Relaxed structures from a DFT study of interstitial H in amorphous In-Zn oxide (In:Zn = 1:5)

They can include metastable forms and reference structures, such as a clean host or a free molecule. Learned potentials proposed many of the starting structures, and made any amorphous part.

A periodic cell (HIn12O78Zn60, charge +1), relaxed in r2SCAN:
151
Lattice="12.2446 0 0 0 12.2446 0 0 0 12.2446" pbc="T T T"
Zn 3.683 5.958 0.013
O 9.146 11.157 0.183
O 5.807 11.219 0.434
In 9.713 6.152 0.501
Zn 7.347 10.208 0.461
Zn 7.716 3.309 0.7
Zn 11.914 1.594 0.761
O 3.909 7.854 0.763
In 5.866 1.022 0.984
O 1.034 2.997 1.046
O 0.641 6.898 1.031
O 5.753 3.2 1.091
O 10.085 8.13 1.17
O 0.783 0.059 1.253
Zn 3.954 11.071 1.297
Zn 0.382 4.89 1.578
In 5.736 6.797 1.602
Zn 2.214 7.916 1.648
O 1.246 9.649 1.604
O 3.862 0.819 1.716
Zn 11.838 8.597 1.652
O 7.854 6.34 1.834
O 10.358 1.169 1.872
Zn 2.115 1.557 1.859
O 4.074 5.378 2.014
O 10.658 5.077 2.098
In 9.584 11.292 2.243
Zn 10.258 3.183 2.445
Zn 8.509 8.132 2.373
O 7.896 9.983 2.362
O 8.33 3.168 2.537
Zn 5.011 3.774 2.794
O 11.147 10.099 3
O 6.294 0.632 3.078
O 4.448 10.649 3.112
In 0.798 11.156 3.144
Zn 6.441 10.894 3.24
Zn 8.138 5.018 3.268
O 5.749 7.782 3.448
Zn 2.754 5.696 3.498
O 2.601 7.663 3.527
O 0.934 4.999 3.56
O 2.107 0.512 3.696
Zn 7.768 1.696 3.744
Zn 4.114 8.876 3.795
In 4.247 0.531 3.905
Zn 11.161 5.749 3.917
O 9.004 0.114 3.987
Zn 10.707 1.055 3.969
O 6.333 4.686 4.033
O 4.163 2.652 4.118
O 11.162 2.908 4.179
O 8.902 7.911 4.277
Zn 10.504 8.944 4.494
Zn 5.528 6.298 4.748
O 9.396 5.112 4.816
Zn 1.241 8.133 4.768
Zn 7.133 8.519 4.821
O 11.683 7.377 4.862
O 11.897 0.093 5.033
Zn 0.541 3.749 5.013
O 1.296 10.079 4.956
O 6.973 10.391 5.039
O 3.774 5.569 5.299
Zn 1.511 0.875 5.452
O 7.986 2.511 5.511
Zn 9.853 3.373 5.619
Zn 8.67 11.261 5.571
Zn 6.888 4.066 5.75
O 4.124 8.917 5.758
In 3.759 3.527 5.946
Zn 8.86 6.651 5.86
O 6.889 6.979 6.027
O 10.16 10.079 6.038
O 4.275 11.851 5.989
O 1.804 2.683 6.128
Zn 2.83 10.411 6.159
Zn 5.532 10.267 6.295
Zn 12.104 10.601 6.257
O 11.866 4.689 6.495
Zn 3.497 7.171 6.469
O 1.607 7.67 6.671
Zn 7.109 1.494 6.947
Zn 11.65 0.837 6.963
O 5.301 2.319 6.992
In 12.007 6.656 6.98
O 10.458 2.309 7.136
O 1.098 12.08 7.083
O 8.119 12.094 7.223
O 6.745 4.708 7.54
O 9.95 7.145 7.459
Zn 9.914 9.097 7.699
Zn 4.692 0.516 7.752
O 6.327 9.338 7.791
Zn 6.338 6.772 7.882
O 11.932 9.566 8.03
Zn 11.426 3.756 8.135
O 3.357 4.144 8.105
Zn 2.028 2.616 8.152
O 2.905 10.061 8.196
Zn 9.332 1.021 8.294
O 4.255 7.018 8.289
Zn 5.253 3.717 8.457
Zn 8.179 3.953 8.568
Zn 4.595 9.011 8.58
Zn 7.44 10.733 8.567
O 3.157 1.121 8.743
In 1.43 8.627 8.665
Zn 2.022 11.754 8.719
O 10.991 0.266 8.797
O 7.84 2.093 8.793
O 0.778 6.579 8.947
O 9.888 4.545 9.139
Zn 2.797 5.803 9.055
O 5.965 12 9.17
O 0.545 3.022 9.348
Zn 9.439 6.515 9.3
O 9.169 9.92 9.313
Zn 11.107 10.735 9.424
O 7.444 6.626 9.525
Zn 12.078 1.319 10.031
H 3.112 3.266 10.102
Zn 6.602 1.511 10.194
O 5.957 3.639 10.225
O 5.092 9.204 10.445
O 1.284 0.088 10.476
Zn 3.085 0.899 10.766
Zn 6.981 5.172 10.831
Zn 6.439 7.86 10.752
O 1.641 8.626 10.778
Zn 5.155 11.208 10.79
Zn 10.333 3.806 10.925
O 10.423 7.163 10.87
O 2.935 2.963 11.01
O 2.342 5.606 10.98
In 0.421 6.778 11.101
O 11.518 10.14 11.192
O 4.925 1.173 11.269
Zn 1.188 3.832 11.298
O 10.776 1.931 11.379
Zn 3.47 8.889 11.428
In 9.689 9.166 11.387
Zn 4.762 3.198 11.694
O 11.812 4.851 11.701
O 8.652 4.577 11.79
O 5.659 6.211 11.822
O 3.217 10.873 11.791
O 7.772 8.537 11.933
O 7.609 1.553 12.003
In 1.09 10.765 11.967
Zn 9.356 0.79 12.051

A periodic cell (HIn12O78Zn60, charge +1), relaxed in HSE06:
151
Lattice="12.2446 0 0 0 12.2446 0 0 0 12.2446" pbc="T T T"
Zn 3.676 5.978 0.017
O 9.174 11.168 0.2
O 5.814 11.225 0.43
In 9.704 6.163 0.506
Zn 7.374 10.237 0.458
Zn 7.706 3.304 0.702
Zn 11.921 1.594 0.761
O 3.898 7.855 0.771
In 5.856 1.019 0.984
O 1.039 2.996 1.043
O 0.639 6.907 1.019
O 5.746 3.187 1.09
O 10.079 8.13 1.163
O 0.78 0.055 1.264
Zn 3.965 11.076 1.293
Zn 0.373 4.897 1.574
In 5.719 6.785 1.613
Zn 11.835 8.601 1.631
O 1.239 9.659 1.601
O 3.864 0.818 1.72
Zn 2.202 7.926 1.654
O 7.839 6.354 1.828
O 10.365 1.177 1.876
Zn 2.11 1.544 1.867
O 4.075 5.378 2.023
O 10.65 5.089 2.091
In 9.59 11.285 2.248
Zn 8.507 8.14 2.367
O 7.901 9.992 2.358
O 8.329 3.172 2.535
Zn 10.253 3.195 2.456
Zn 5.009 3.767 2.798
O 11.15 10.107 2.998
O 6.288 0.633 3.072
O 4.451 10.648 3.112
In 0.804 11.145 3.142
Zn 6.443 10.897 3.24
Zn 8.134 5.025 3.259
O 5.744 7.772 3.443
Zn 2.751 5.7 3.51
O 2.591 7.664 3.53
O 0.929 4.997 3.558
O 2.112 0.488 3.696
Zn 7.771 1.689 3.733
Zn 4.114 8.871 3.794
In 4.247 0.524 3.896
Zn 11.161 5.747 3.92
O 9.011 0.109 3.975
Zn 10.718 1.051 3.957
O 6.334 4.686 4.031
O 4.167 2.636 4.128
O 11.158 2.909 4.181
O 8.904 7.915 4.271
Zn 10.507 8.943 4.495
Zn 5.53 6.291 4.747
O 9.389 5.113 4.816
Zn 1.239 8.137 4.779
Zn 7.132 8.504 4.816
O 11.681 7.375 4.869
O 11.898 0.11 5.043
Zn 0.539 3.751 5.018
O 1.292 10.084 4.953
O 6.975 10.375 5.031
O 3.78 5.553 5.307
Zn 1.519 0.866 5.45
O 7.986 2.504 5.505
Zn 9.849 3.365 5.61
Zn 8.668 11.254 5.564
Zn 6.915 4.072 5.74
O 4.119 8.909 5.755
In 3.762 3.513 5.945
Zn 8.872 6.661 5.857
O 6.894 6.969 6.029
O 10.168 10.08 6.035
O 4.27 11.85 5.982
O 1.814 2.68 6.118
Zn 2.831 10.4 6.165
Zn 5.527 10.267 6.276
Zn 12.108 10.611 6.259
O 11.875 4.697 6.503
Zn 3.488 7.166 6.472
O 1.597 7.664 6.68
Zn 7.11 1.504 6.949
Zn 11.652 0.85 6.965
O 5.291 2.312 6.992
In 12.011 6.652 6.979
O 10.454 2.317 7.138
O 1.094 12.087 7.083
O 8.113 12.093 7.21
O 6.755 4.695 7.534
O 9.967 7.146 7.462
Zn 9.94 9.099 7.7
Zn 4.68 0.512 7.752
O 6.311 9.356 7.785
Zn 6.336 6.746 7.881
O 11.943 9.58 8.04
Zn 2.032 2.617 8.148
Zn 11.416 3.762 8.138
O 3.362 4.137 8.103
O 2.888 10.046 8.198
Zn 9.331 1.013 8.269
O 4.255 7.009 8.283
Zn 5.261 3.713 8.451
Zn 8.172 3.932 8.587
Zn 4.591 9.002 8.577
Zn 7.436 10.734 8.556
O 3.145 1.108 8.74
In 1.417 8.621 8.668
Zn 2.008 11.746 8.72
O 10.989 0.268 8.795
O 7.84 2.076 8.793
O 0.771 6.583 8.944
Zn 2.795 5.8 9.053
O 9.878 4.541 9.15
O 5.963 12 9.177
O 0.544 3.017 9.34
Zn 9.438 6.511 9.305
O 9.182 9.92 9.312
Zn 11.104 10.74 9.435
O 7.439 6.624 9.528
Zn 12.069 1.322 10.026
H 3.119 3.297 10.095
Zn 6.611 1.488 10.201
O 5.979 3.645 10.217
O 5.077 9.196 10.442
O 1.277 0.089 10.482
Zn 3.077 0.92 10.749
Zn 6.974 5.189 10.85
Zn 6.442 7.871 10.76
O 1.635 8.604 10.765
Zn 5.151 11.195 10.794
Zn 10.338 3.821 10.941
O 10.423 7.161 10.88
O 2.951 2.978 10.994
O 2.344 5.607 10.979
In 0.425 6.773 11.096
O 11.525 10.14 11.204
O 4.919 1.166 11.273
Zn 1.198 3.833 11.299
O 10.78 1.938 11.386
Zn 3.457 8.891 11.43
In 9.701 9.165 11.38
Zn 4.787 3.177 11.673
O 11.825 4.859 11.702
O 8.652 4.589 11.809
O 5.657 6.226 11.84
O 3.202 10.864 11.798
O 7.786 8.574 11.906
O 7.602 1.544 12.016
In 1.086 10.781 11.975
Zn 9.36 0.807 12.083

A periodic cell (HIn12O78Zn60, charge +1), relaxed in r2SCAN:
151
Lattice="12.2446 0 0 0 12.2446 0 0 0 12.2446" pbc="T T T"
H 11.809 4.207 0.083
O 9.187 11.131 0.119
O 5.819 11.184 0.421
In 9.701 6.069 0.482
Zn 7.397 10.236 0.474
Zn 7.72 3.205 0.654
O 3.916 7.91 0.762
In 5.919 0.999 0.914
Zn 11.859 1.609 0.854
O 5.725 3.157 0.976
O 0.655 6.873 1.02
O 10.103 8.029 1.12
O 0.795 0.104 1.202
O 0.946 3.14 1.23
Zn 3.975 11.099 1.288
In 5.78 6.788 1.58
Zn 11.814 8.644 1.569
O 1.253 9.651 1.569
O 3.901 0.855 1.655
Zn 2.223 7.931 1.659
Zn 2.123 1.516 1.878
O 7.866 6.302 1.852
Zn 0.436 5.147 2.035
O 4.134 5.378 1.961
O 10.436 1.205 2.062
O 10.675 5.131 2.192
In 9.626 11.423 2.171
Zn 8.528 8.147 2.267
O 7.974 10.007 2.367
O 8.303 3.153 2.509
Zn 10.238 3.206 2.525
Zn 4.975 3.696 2.721
O 11.107 10.061 2.875
O 6.318 0.626 3.032
O 4.505 10.636 3.086
In 0.782 11.12 3.117
Zn 6.492 10.897 3.236
Zn 7.988 4.945 3.288
O 5.777 7.726 3.442
O 2.64 7.674 3.522
O 2.204 0.428 3.625
Zn 2.991 5.726 3.553
Zn 7.787 1.675 3.741
O 1.262 4.966 3.707
Zn 4.168 8.868 3.783
In 4.297 0.525 3.893
Zn 10.534 6.121 3.914
O 8.991 0.099 3.996
O 6.228 4.604 4.035
Zn 10.682 1.083 4.11
O 4.136 2.639 4.142
O 9.053 7.751 4.169
O 11.077 2.949 4.267
Zn 10.539 9.001 4.438
Zn 7.257 8.454 4.642
O 11.988 12.162 4.678
Zn 5.578 6.253 4.818
O 11.691 7.387 4.828
Zn 1.262 8.13 4.762
O 9.178 5.063 4.91
Zn 0.415 3.875 4.991
O 1.308 10.065 4.992
O 7.015 10.295 5.018
Zn 1.394 0.827 5.279
O 3.825 5.543 5.4
O 7.942 2.433 5.542
Zn 8.679 11.227 5.537
Zn 9.77 3.342 5.697
Zn 6.603 3.81 5.753
O 4.144 8.857 5.751
O 1.583 2.624 6.012
In 3.524 3.461 5.973
Zn 8.745 6.578 6.019
O 6.883 7.091 6.012
O 10.185 10.065 6.003
O 4.352 11.787 5.968
Zn 2.877 10.376 6.094
Zn 12.035 10.823 6.229
Zn 5.587 10.14 6.279
O 11.735 4.714 6.525
Zn 3.483 7.148 6.509
O 1.579 7.662 6.689
O 5.279 2.363 6.941
In 11.989 6.668 6.927
Zn 7.109 1.386 7
O 0.899 0.003 7.077
O 10.554 2.24 7.146
O 8.19 12.011 7.216
Zn 0.198 1.778 7.297
O 6.664 4.793 7.442
O 9.952 7.162 7.462
Zn 4.693 0.489 7.705
Zn 9.979 9.127 7.686
O 6.293 9.227 7.848
Zn 6.315 6.995 7.88
Zn 9.468 0.97 8.132
O 3.294 4.184 8.087
O 11.927 9.722 8.088
O 2.852 10.087 8.132
Zn 11.283 3.886 8.19
Zn 5.206 3.825 8.393
O 4.162 7.072 8.364
Zn 8.04 3.969 8.457
Zn 7.483 10.653 8.546
Zn 4.504 9.075 8.611
Zn 1.935 11.777 8.62
O 7.906 2.095 8.71
In 1.385 8.657 8.652
O 3.222 0.978 8.816
O 0.436 2.755 9.025
O 0.753 6.572 8.974
Zn 2.407 2.742 9.057
O 9.736 4.571 9.121
Zn 2.718 5.827 9.061
O 6.056 11.977 9.05
Zn 9.375 6.562 9.292
O 9.138 9.78 9.318
O 7.4 6.664 9.514
Zn 11.079 10.752 9.523
O 10.373 0.262 9.661
Zn 6.666 1.526 10.103
O 5.938 3.629 10.149
Zn 11.984 1.322 10.158
O 5.099 9.286 10.448
O 1.133 12.232 10.379
O 1.711 8.579 10.748
Zn 5.306 11.259 10.73
Zn 10.054 3.696 10.831
Zn 6.904 5.179 10.791
O 10.427 7.116 10.839
Zn 6.427 7.911 10.75
Zn 3.085 0.671 10.872
O 2.852 2.679 11.025
O 2.295 5.546 11.072
In 0.402 6.813 11.104
O 5.028 1.066 11.178
O 11.556 9.921 11.233
Zn 9.381 0.598 11.422
Zn 3.489 8.982 11.444
In 9.659 9.092 11.381
O 10.789 2.081 11.541
Zn 4.684 3.056 11.534
O 11.511 4.862 11.675
O 8.54 4.579 11.779
O 5.644 6.275 11.782
O 3.165 10.979 11.787
O 7.703 1.489 11.892
Zn 1.748 3.888 11.921
O 7.742 8.502 12.007
In 1.044 10.777 11.954
Zn 3.721 6.052 12.231

A periodic cell (HIn12O78Zn60, charge +1), relaxed in HSE06:
151
Lattice="12.2446 0 0 0 12.2446 0 0 0 12.2446" pbc="T T T"
Zn 3.701 6.016 0.009
H 11.587 4.738 0.132
O 9.202 11.13 0.12
O 5.837 11.183 0.399
In 9.482 6.194 0.546
Zn 7.412 10.214 0.463
Zn 7.691 3.206 0.66
O 3.893 7.892 0.77
In 5.913 0.996 0.906
Zn 11.9 1.619 0.86
O 5.697 3.155 0.985
O 0.675 6.812 0.983
O 0.807 0.085 1.201
O 10.05 8.076 1.195
O 1.039 3.094 1.261
Zn 3.997 11.1 1.276
In 5.702 6.793 1.638
Zn 11.788 8.634 1.577
O 1.214 9.632 1.572
O 3.919 0.841 1.657
Zn 2.191 7.919 1.653
Zn 2.151 1.514 1.873
Zn 0.561 4.973 1.879
O 10.747 5.039 1.917
O 7.806 6.361 1.921
O 10.443 1.188 2.029
O 4.054 5.38 2.031
In 9.62 11.418 2.17
O 7.952 10.056 2.349
Zn 10.231 3.186 2.426
Zn 8.51 8.196 2.423
O 8.303 3.176 2.505
Zn 4.973 3.712 2.739
O 11.098 10.082 2.895
O 6.308 0.655 3.029
O 4.501 10.641 3.084
In 0.766 11.132 3.109
Zn 6.483 10.921 3.234
Zn 8.044 4.968 3.325
O 2.584 7.696 3.53
O 5.725 7.733 3.478
O 2.218 0.409 3.613
Zn 2.842 5.751 3.597
Zn 7.793 1.688 3.731
O 0.963 5.137 3.74
Zn 4.126 8.884 3.789
In 4.296 0.53 3.874
Zn 11.064 5.783 3.9
O 9.001 0.118 3.985
O 6.261 4.606 4.047
Zn 10.701 1.094 4.062
O 4.123 2.642 4.154
O 11.091 2.975 4.195
O 8.903 7.952 4.306
Zn 10.516 8.996 4.453
O 12.007 12.201 4.668
O 9.386 5.134 4.78
Zn 5.55 6.236 4.804
O 11.658 7.399 4.837
Zn 1.216 8.171 4.778
Zn 7.107 8.505 4.821
Zn 0.449 3.785 5.016
O 1.297 10.095 4.989
O 6.965 10.378 5.033
Zn 1.447 0.778 5.288
O 3.771 5.523 5.374
O 7.97 2.48 5.532
Zn 8.68 11.234 5.527
Zn 9.791 3.361 5.638
Zn 6.613 3.824 5.769
O 4.141 8.873 5.753
Zn 8.854 6.663 5.859
O 1.622 2.596 6
In 3.555 3.442 5.992
O 6.895 6.988 6.03
O 10.199 10.097 6.02
O 4.293 11.829 5.969
Zn 2.857 10.365 6.115
Zn 12.024 10.849 6.219
Zn 5.538 10.244 6.295
O 11.789 4.722 6.519
Zn 3.47 7.16 6.492
O 1.57 7.67 6.687
O 5.292 2.341 6.94
In 11.993 6.673 6.941
Zn 7.146 1.417 6.997
O 10.562 2.257 7.114
O 0.912 12.243 7.077
O 8.208 12.039 7.208
Zn 0.194 1.757 7.285
O 6.666 4.734 7.486
O 9.971 7.157 7.469
Zn 4.691 0.49 7.727
Zn 10.009 9.124 7.687
O 6.302 9.297 7.8
Zn 6.322 6.822 7.875
Zn 9.479 0.992 8.136
O 3.314 4.148 8.079
O 11.943 9.736 8.108
O 2.863 10.059 8.144
Zn 11.293 3.883 8.167
O 4.208 7.031 8.32
Zn 5.218 3.76 8.424
Zn 8.082 3.963 8.494
Zn 7.5 10.671 8.527
In 1.382 8.66 8.65
Zn 4.552 9.028 8.584
Zn 1.931 11.747 8.628
O 7.906 2.099 8.725
O 3.21 0.95 8.826
O 0.435 2.73 9.007
Zn 2.41 2.715 9.047
O 0.751 6.594 8.957
O 9.776 4.563 9.147
Zn 2.771 5.817 9.071
O 6.066 11.997 9.068
Zn 9.391 6.555 9.311
O 9.16 9.77 9.325
O 7.399 6.614 9.536
Zn 11.074 10.748 9.546
O 10.368 0.264 9.661
Zn 6.656 1.523 10.125
Zn 11.977 1.306 10.155
O 5.906 3.611 10.195
O 5.097 9.254 10.437
O 1.111 12.197 10.381
O 1.712 8.568 10.733
Zn 5.302 11.242 10.722
Zn 6.877 5.155 10.83
Zn 6.425 7.882 10.764
Zn 3.058 0.662 10.881
Zn 10.133 3.738 10.88
O 10.408 7.056 10.932
O 2.781 2.665 11.032
O 2.354 5.546 11.019
In 0.44 6.813 11.081
O 4.996 1.061 11.193
O 11.563 9.891 11.249
Zn 9.387 0.609 11.446
Zn 3.488 8.967 11.44
In 9.671 9.095 11.388
O 11.893 4.703 11.456
O 10.804 2.073 11.553
Zn 4.614 3.031 11.557
Zn 1.472 3.835 11.688
O 8.573 4.584 11.803
O 3.151 10.955 11.793
O 7.691 1.49 11.907
O 5.652 6.258 11.856
O 7.771 8.486 11.971
In 1.039 10.765 11.966

A periodic cell (HIn12O78Zn60, charge -1), relaxed in r2SCAN:
151
Lattice="12.2446 0 0 0 12.2446 0 0 0 12.2446" pbc="T T T"
Zn 3.727 5.93 0.067
O 9.145 11.131 0.098
O 5.806 11.157 0.416
Zn 7.371 10.189 0.458
In 9.522 6.183 0.58
Zn 7.731 3.177 0.658
O 3.927 7.87 0.759
In 5.909 0.975 0.928
Zn 11.924 1.592 0.87
O 5.718 3.146 1.008
O 0.633 6.922 0.998
O 0.822 0.039 1.186
O 1.054 3.008 1.255
O 10.017 8.097 1.267
Zn 3.958 11.051 1.276
Zn 0.334 4.952 1.583
In 5.725 6.823 1.627
Zn 2.211 7.914 1.621
Zn 11.803 8.6 1.597
O 1.253 9.636 1.595
O 3.908 0.796 1.673
Zn 2.159 1.522 1.866
O 10.446 1.162 2.038
O 4.069 5.367 2.042
O 7.799 6.347 1.952
O 10.604 5.038 2.051
In 9.61 11.392 2.144
O 7.925 10.034 2.348
Zn 10.222 3.139 2.448
O 8.28 3.13 2.529
Zn 8.47 8.175 2.483
Zn 4.99 3.708 2.749
O 11.091 10.071 2.897
O 6.299 0.619 3.051
O 4.466 10.608 3.087
In 0.758 11.146 3.096
Zn 6.448 10.874 3.226
Zn 8.053 4.941 3.318
O 0.879 5.093 3.54
Zn 2.732 5.708 3.523
O 2.557 7.668 3.514
O 5.693 7.714 3.52
O 2.19 0.45 3.631
Zn 7.793 1.637 3.743
Zn 4.077 8.861 3.81
In 4.276 0.518 3.89
Zn 11.043 5.773 3.854
O 8.987 0.057 3.981
Zn 10.656 1.067 4.095
O 6.261 4.596 4.081
O 4.135 2.645 4.155
O 11.088 2.933 4.222
O 8.79 7.978 4.384
Zn 10.439 9.001 4.431
O 11.568 7.403 4.742
Zn 1.123 8.181 4.679
O 11.979 12.185 4.691
O 9.348 5.11 4.81
Zn 5.459 6.206 4.816
Zn 0.473 3.82 4.926
Zn 6.991 8.487 4.952
O 1.292 10.101 4.961
O 6.918 10.379 5.041
Zn 1.399 0.815 5.297
O 3.68 5.54 5.364
O 8.059 2.393 5.528
Zn 8.655 11.182 5.526
Zn 9.855 3.393 5.704
Zn 6.76 3.796 5.741
O 4.107 8.864 5.769
Zn 8.767 6.622 5.862
O 1.613 2.648 5.99
In 3.595 3.439 6.008
O 10.194 10.082 6.022
O 4.261 11.862 5.964
O 6.789 6.916 6.107
Zn 2.809 10.363 6.132
Zn 12.035 10.833 6.249
Zn 5.476 10.305 6.306
O 11.772 4.72 6.468
Zn 3.295 7.162 6.465
O 1.408 7.678 6.551
O 5.384 2.323 6.939
In 11.859 6.715 6.897
Zn 7.194 1.391 7.015
O 0.876 0.056 7.091
O 10.559 2.322 7.222
O 8.237 11.999 7.218
Zn 0.194 1.824 7.302
O 9.837 7.176 7.442
O 7.062 4.549 7.486
Zn 4.721 0.492 7.74
Zn 10.009 9.135 7.707
O 6.271 9.37 7.775
Zn 6.54 6.482 7.957
Zn 9.543 0.918 8.132
O 3.483 4.109 8.072
O 11.975 9.749 8.084
O 2.832 10.154 8.117
Zn 11.49 4.006 8.231
Zn 5.439 3.751 8.411
O 3.366 7.47 8.412
Zn 4.541 9.045 8.537
Zn 8.435 3.785 8.569
In 1.453 8.543 8.62
Zn 7.497 10.664 8.561
Zn 1.915 11.777 8.63
O 3.234 0.97 8.819
O 7.964 1.982 8.783
H 5.204 5.902 8.869
O 0.531 2.758 9.043
Zn 2.502 2.756 9.049
O 0.257 6.762 8.951
O 6.056 11.98 9.108
O 9.988 4.582 9.274
Zn 3.444 5.758 9.257
Zn 9.549 6.555 9.333
O 9.15 9.781 9.34
Zn 11.131 10.721 9.536
O 7.578 6.587 9.618
O 10.435 0.244 9.673
Zn 12.019 1.327 10.173
Zn 6.666 1.482 10.161
O 6.001 3.545 10.232
O 5.117 9.19 10.414
O 1.16 12.227 10.409
Zn 6.45 7.821 10.729
Zn 5.244 11.196 10.737
Zn 6.982 5.106 10.835
O 1.663 8.612 10.787
Zn 3.065 0.678 10.881
O 2.826 2.7 11.043
O 2.474 5.574 10.951
O 10.376 7.076 11.019
Zn 10.424 3.887 11.084
In 0.415 6.774 11.063
O 4.989 1.061 11.217
O 11.516 9.948 11.285
Zn 9.413 0.617 11.427
Zn 3.486 8.878 11.377
In 9.645 9.095 11.418
O 10.835 2.06 11.565
Zn 4.65 3.056 11.57
Zn 1.446 3.818 11.627
O 12.048 4.793 11.682
O 8.643 4.537 11.842
O 5.693 6.193 11.848
O 3.21 10.915 11.751
O 7.702 1.448 11.944
In 1.079 10.693 11.937
O 7.729 8.461 12

A periodic cell (HIn12O78Zn60, charge -1), relaxed in HSE06:
151
Lattice="12.2446 0 0 0 12.2446 0 0 0 12.2446" pbc="T T T"
Zn 3.724 5.962 0.064
O 9.17 11.142 0.113
O 5.815 11.168 0.412
Zn 7.395 10.221 0.461
In 9.519 6.185 0.584
Zn 7.722 3.175 0.656
O 3.917 7.874 0.77
In 5.901 0.976 0.923
Zn 11.925 1.592 0.873
O 5.711 3.135 1.005
O 0.63 6.933 0.986
O 0.818 0.037 1.196
O 1.056 3.008 1.258
O 10.011 8.091 1.255
Zn 3.973 11.066 1.277
Zn 0.321 4.964 1.586
In 5.711 6.805 1.641
Zn 2.197 7.925 1.629
Zn 11.795 8.616 1.562
O 1.249 9.649 1.595
O 3.914 0.804 1.677
Zn 2.154 1.508 1.873
O 7.786 6.355 1.941
O 10.441 1.166 2.033
O 4.069 5.368 2.049
O 10.596 5.048 2.051
In 9.621 11.39 2.149
O 7.932 10.046 2.347
O 8.278 3.135 2.525
Zn 10.213 3.148 2.462
Zn 8.47 8.184 2.465
Zn 4.989 3.704 2.753
O 11.093 10.072 2.89
O 6.293 0.622 3.043
O 4.476 10.608 3.088
In 0.762 11.138 3.098
Zn 6.456 10.882 3.231
Zn 8.049 4.947 3.314
O 0.878 5.091 3.54
Zn 2.731 5.714 3.535
O 2.552 7.67 3.517
O 5.692 7.706 3.513
O 2.206 0.426 3.628
Zn 7.798 1.63 3.729
Zn 4.081 8.858 3.805
In 4.281 0.515 3.884
Zn 11.041 5.777 3.862
O 8.995 0.055 3.973
Zn 10.672 1.059 4.074
O 6.262 4.597 4.083
O 4.143 2.634 4.169
O 11.084 2.929 4.224
O 8.801 7.975 4.364
Zn 10.449 8.997 4.433
Zn 1.125 8.181 4.695
O 11.994 12.184 4.671
O 9.347 5.109 4.809
Zn 5.468 6.205 4.821
O 11.571 7.399 4.759
Zn 0.465 3.822 4.929
Zn 7.005 8.476 4.928
O 1.293 10.101 4.96
O 6.929 10.365 5.038
Zn 1.411 0.805 5.287
O 3.688 5.532 5.372
O 8.051 2.383 5.519
Zn 8.662 11.184 5.525
Zn 9.841 3.378 5.69
Zn 6.758 3.781 5.738
O 4.107 8.859 5.763
Zn 8.786 6.633 5.856
O 1.621 2.642 5.968
In 3.591 3.434 6.006
O 10.204 10.083 6.021
O 4.267 11.861 5.959
O 6.804 6.919 6.102
Zn 2.816 10.354 6.133
Zn 12.041 10.834 6.245
Zn 5.481 10.296 6.29
O 11.789 4.726 6.478
Zn 3.29 7.165 6.469
O 1.403 7.675 6.564
O 5.38 2.328 6.944
In 11.87 6.706 6.91
Zn 7.201 1.399 7.023
O 0.873 0.059 7.078
O 10.559 2.32 7.213
O 8.242 12.002 7.213
Zn 0.2 1.831 7.281
O 9.858 7.177 7.444
O 7.069 4.547 7.477
Zn 4.706 0.498 7.742
Zn 10.041 9.136 7.713
O 6.255 9.382 7.78
Zn 6.557 6.477 7.951
Zn 9.544 0.918 8.139
O 3.468 4.095 8.061
O 11.987 9.759 8.106
O 2.819 10.145 8.116
Zn 11.467 3.989 8.224
Zn 5.434 3.775 8.407
O 3.363 7.463 8.413
Zn 4.529 9.047 8.545
Zn 7.496 10.666 8.547
Zn 8.42 3.781 8.579
In 1.455 8.539 8.628
Zn 1.896 11.768 8.623
O 3.217 0.956 8.821
O 7.968 1.979 8.785
H 5.198 5.872 8.849
O 0.521 2.746 9.025
Zn 2.492 2.745 9.049
O 0.264 6.769 8.959
O 6.058 11.988 9.107
Zn 3.405 5.746 9.243
O 9.978 4.575 9.277
Zn 9.541 6.547 9.338
O 9.163 9.777 9.341
O 7.568 6.59 9.621
Zn 11.133 10.716 9.568
O 10.432 0.24 9.677
Zn 12.012 1.323 10.162
Zn 6.668 1.479 10.163
O 6.006 3.549 10.226
O 5.103 9.194 10.418
O 1.143 12.21 10.409
Zn 6.449 7.834 10.744
Zn 5.249 11.196 10.736
Zn 6.968 5.119 10.849
O 1.658 8.601 10.782
Zn 3.055 0.676 10.875
O 2.822 2.695 11.037
O 2.476 5.565 10.959
O 10.37 7.074 11.024
Zn 10.428 3.897 11.092
In 0.414 6.772 11.062
O 4.984 1.052 11.218
O 11.518 9.937 11.321
Zn 9.42 0.627 11.441
Zn 3.475 8.892 11.389
In 9.647 9.09 11.411
O 10.846 2.065 11.564
Zn 4.655 3.035 11.554
Zn 1.457 3.822 11.647
O 12.054 4.803 11.685
O 3.194 10.919 11.762
O 7.695 1.444 11.948
O 8.641 4.546 11.853
O 5.69 6.21 11.866
In 1.075 10.705 11.947
O 7.736 8.5 11.982
